Relaxed crystal structures

CsPt2Zn2 (I4/mmm), relaxed in r2SCAN:
{"group": "I4/mmm", "cell": {"a": 4.422, "c": 10.987}, "sites": [["Cs", "2a", 0, 0, 0], ["Zn", "4d", 0, 0.5, 0.25], ["Pt", "4e", 0, 0, 0.3735]]}

LiPt4Zn3 (P4/mmm), relaxed in r2SCAN:
{"group": "P4/mmm", "cell": {"a": 2.912, "c": 12.96}, "sites": [["Li", "1a", 0, 0, 0], ["Zn", "1b", 0, 0, 0.5], ["Zn", "2g", 0, 0, 0.2411], ["Pt", "2h", 0.5, 0.5, 0.1179], ["Pt", "2h", 0.5, 0.5, 0.3707]]}

Pt2CuZn (P4/mmm), relaxed in r2SCAN:
{"group": "P4/mmm", "cell": {"a": 2.819, "c": 6.941}, "sites": [["Zn", "1a", 0, 0, 0], ["Cu", "1b", 0, 0, 0.5], ["Pt", "2h", 0.5, 0.5, 0.2513]]}

RhPt3Zn4 (P4/mmm), relaxed in r2SCAN:
{"group": "P4/mmm", "cell": {"a": 2.935, "c": 12.911}, "sites": [["Rh", "1a", 0, 0, 0], ["Pt", "1b", 0, 0, 0.5], ["Pt", "2g", 0, 0, 0.2443], ["Zn", "2h", 0.5, 0.5, 0.1172], ["Zn", "2h", 0.5, 0.5, 0.3717]]}

Li2Pt4ZnAl (P4/mmm), relaxed in r2SCAN:
{"group": "P4/mmm", "cell": {"a": 3.01, "c": 11.73}, "sites": [["Al", "1a", 0, 0, 0], ["Zn", "1b", 0, 0, 0.5], ["Li", "2g", 0, 0, 0.2526], ["Pt", "2h", 0.5, 0.5, 0.1253], ["Pt", "2h", 0.5, 0.5, 0.3713]]}

LiPt4Zn3 (Pmmm), relaxed in r2SCAN:
{"group": "Pmmm", "cell": {"a": 3.438, "b": 2.841, "c": 11.367}, "sites": [["Li", "1a", 0, 0, 0], ["Zn", "1c", 0, 0, 0.5], ["Zn", "2q", 0, 0, 0.2427], ["Pt", "2t", 0.5, 0.5, 0.1215], ["Pt", "2t", 0.5, 0.5, 0.3733]]}
